Relaxed structures: Im-3m Na(110) on Fm-3m Co2MnGa(110)

2 cells of Na(110) on 1 of Co2MnGa(110), with [001] along [1-10]; the film is strained by −4.3% and −4.3% in the plane and +3.4% along its normal. The learned potential PET-MAD placed the film on the substrate, for up to three pairs of terminations. DFT then relaxed up to 6 Å on each side of the interface, with the rest of the substrate held and the rest of the film rigid, and the same atoms of each slab alone.

The interface (Co12Ga6Mn6Na8), relaxed in r2SCAN+rVV10:
32
Lattice="4.0022 0 0 0 5.6599 0 0 0 35.84" pbc="T T F"
Ga 2.001 0 7.059
Co 0 1.415 7.059
Mn 2.001 2.83 7.059
Co 0 4.245 7.059
Mn 0 0 9.06
Co 2.001 1.415 9.06
Ga 0 2.83 9.06
Co 2.001 4.245 9.06
Ga 2.001 0 11.061
Co 0 1.415 11.061
Mn 2.001 2.83 11.061
Co 0 4.245 11.061
Mn 0.001 0 13.062
Co 2.002 1.405 13.062
Ga 0.001 2.831 13.051
Co 2.001 4.257 13.064
Co 0.002 1.423 15.055
Mn 2.002 2.832 15.051
Co 0 4.238 15.062
Ga 2.002 5.658 15.077
Mn 0.001 0.006 17.022
Co 2.017 1.487 17.11
Ga 0.003 2.826 17.075
Co 1.988 4.17 17.141
Na 1.141 1.348 19.724
Na 3.156 4.222 19.726
Na 3.154 1.286 22.82
Na 1.151 4.113 22.817
Na 1.151 1.229 25.862
Na 3.152 4.059 25.862
Na 3.155 1.233 28.836
Na 1.154 4.063 28.836

The strained slab of Im-3m Na(110) alone (Na8), relaxed in r2SCAN+rVV10:
8
Lattice="4.0022 0 0 0 5.6599 0 0 0 22.4" pbc="T T F"
Na 1.153 1.232 6.628
Na 3.154 4.062 6.628
Na 3.152 1.231 9.681
Na 1.151 4.061 9.681
Na 1.152 1.224 12.701
Na 3.153 4.054 12.701
Na 3.156 1.228 15.676
Na 1.155 4.058 15.676
